Relaxed surfaces of PdZn3Cu6Au6 (P4/mmm)

Miller indices refer to the conventional cell with roughly a = 2.9 Å, c = 27.1 Å. A slab's termination, or an adsorbate's site, needn't be the most stable one. Unless it was free, the lattice is the bulk crystal's, which may come from another functional.

A (001) slab (6 Au, 6 Cu, 1 Pd and 3 Zn atoms), relaxed in r2SCAN with the first 10 atoms held:
16
Lattice="2.9466 0 0 0 2.9466 0 0 0 38.5673" pbc="T T F"
Au 0 0 12.716
Cu 1.473 1.473 14.372
Au 0 0 16.051
Cu 1.473 1.473 17.715
Cu 0 0 19.06
Zn 1.473 1.473 20.466
Pd 0 0 22.072
Zn 1.473 1.473 23.677
Cu 0 0 25.083
Cu 1.473 1.473 26.428
Au 1.473 1.473 7.183
Zn 0 0 8.859
Au 1.473 1.473 10.606
Au 0 0 28.087
Cu 1.473 1.473 29.786
Au 0 0 31.405
